Relaxed structures: NaGeSb

Films of NaGeSb with (10-10) faces were cut to different thicknesses. Each has the bulk's composition, and bare surfaces. Indices refer to the conventional cell of the ordered crystal (P63mc). The in-plane lattice was held at the bulk's, and all atoms relaxed.

NaGeSb (P63mc), relaxed in PBEsol (VASP):
{"group": "P6_3mc", "cell": {"a": 4.036, "c": 11.651}, "sites": [["Ge", "2a", 0, 0, 0.3197], ["Na", "2b", "1/3", "2/3", 0.0006], ["Sb", "2b", "1/3", "2/3", 0.7031]]}

The (10-10) surface of NaGeSb (P63mc), 3.5 Å film, relaxed in PBEsol (VASP):
6
Lattice="4.0357 0 0 0 11.6523 0 0 0 15.3196" pbc="T T F"
Sb 0 9.181 5.805
Ge 2.018 7.886 6.812
Na 0 0.139 7.447
Na 0 5.965 7.873
Ge 2.018 2.059 8.508
Sb 0 3.355 9.515

The (10-10) surface of NaGeSb (P63mc), 7.0 Å film, relaxed in PBEsol (VASP):
12
Lattice="4.0357 0 0 0 11.6523 0 0 0 18.7991" pbc="T T F"
Na 0 6.277 6.69
Sb 0 9.31 6.773
Sb 0 3.435 7.842
Ge 2.018 8.17 8.156
Ge 2.018 1.851 8.543
Na 0 11.195 9.136
Na 2.018 5.369 9.663
Ge 0 7.677 10.256
Ge 0 2.344 10.643
Sb 2.018 9.261 10.957
Sb 2.018 3.484 12.026
Na 2.018 0.451 12.11

The (10-10) surface of NaGeSb (P63mc), 10.4 Å film, relaxed in PBEsol (VASP):
18
Lattice="4.0357 0 0 0 11.6523 0 0 0 22.2786" pbc="T T F"
Sb 0 9.205 6.477
Na 0 6.14 6.687
Ge 2.018 8.063 7.784
Ge 2.018 1.933 8.153
Sb 0 3.635 8.511
Na 0 11.298 8.728
Na 2.018 5.894 10.082
Sb 2.018 9.2 10.23
Ge 0 2.076 10.745
Ge 0 7.902 11.534
Sb 2.018 3.373 12.049
Na 2.018 0.068 12.196
Na 0 5.472 13.551
Sb 0 9.461 13.768
Ge 2.018 7.759 14.125
Ge 2.018 2.237 14.494
Na 0 0.314 15.592
Sb 0 3.378 15.802

The (10-10) surface of NaGeSb (P63mc), 13.9 Å film, relaxed in PBEsol (VASP):
24
Lattice="4.0357 0 0 0 11.6523 0 0 0 25.758" pbc="T T F"
Sb 0 8.971 6.141
Na 0 5.927 6.698
Ge 2.018 8.024 7.573
Na 0 11.211 8.301
Sb 0 3.473 8.559
Ge 2.018 1.782 9.125
Na 2.018 5.731 10.001
Sb 2.018 9.135 10.049
Ge 0 2.616 11.188
Ge 0 7.792 11.24
Na 2.018 0.297 11.911
Sb 2.018 3.863 12.616
Sb 0 9.689 13.142
Na 0 6.123 13.847
Ge 2.018 1.965 14.518
Ge 2.018 8.442 14.57
Sb 0 3.309 15.709
Na 0 11.558 15.757
Ge 0 7.608 16.633
Sb 2.018 9.299 17.199
Na 2.018 5.385 17.457
Ge 0 2.198 18.185
Na 2.018 0.101 19.06
Sb 2.018 3.145 19.617
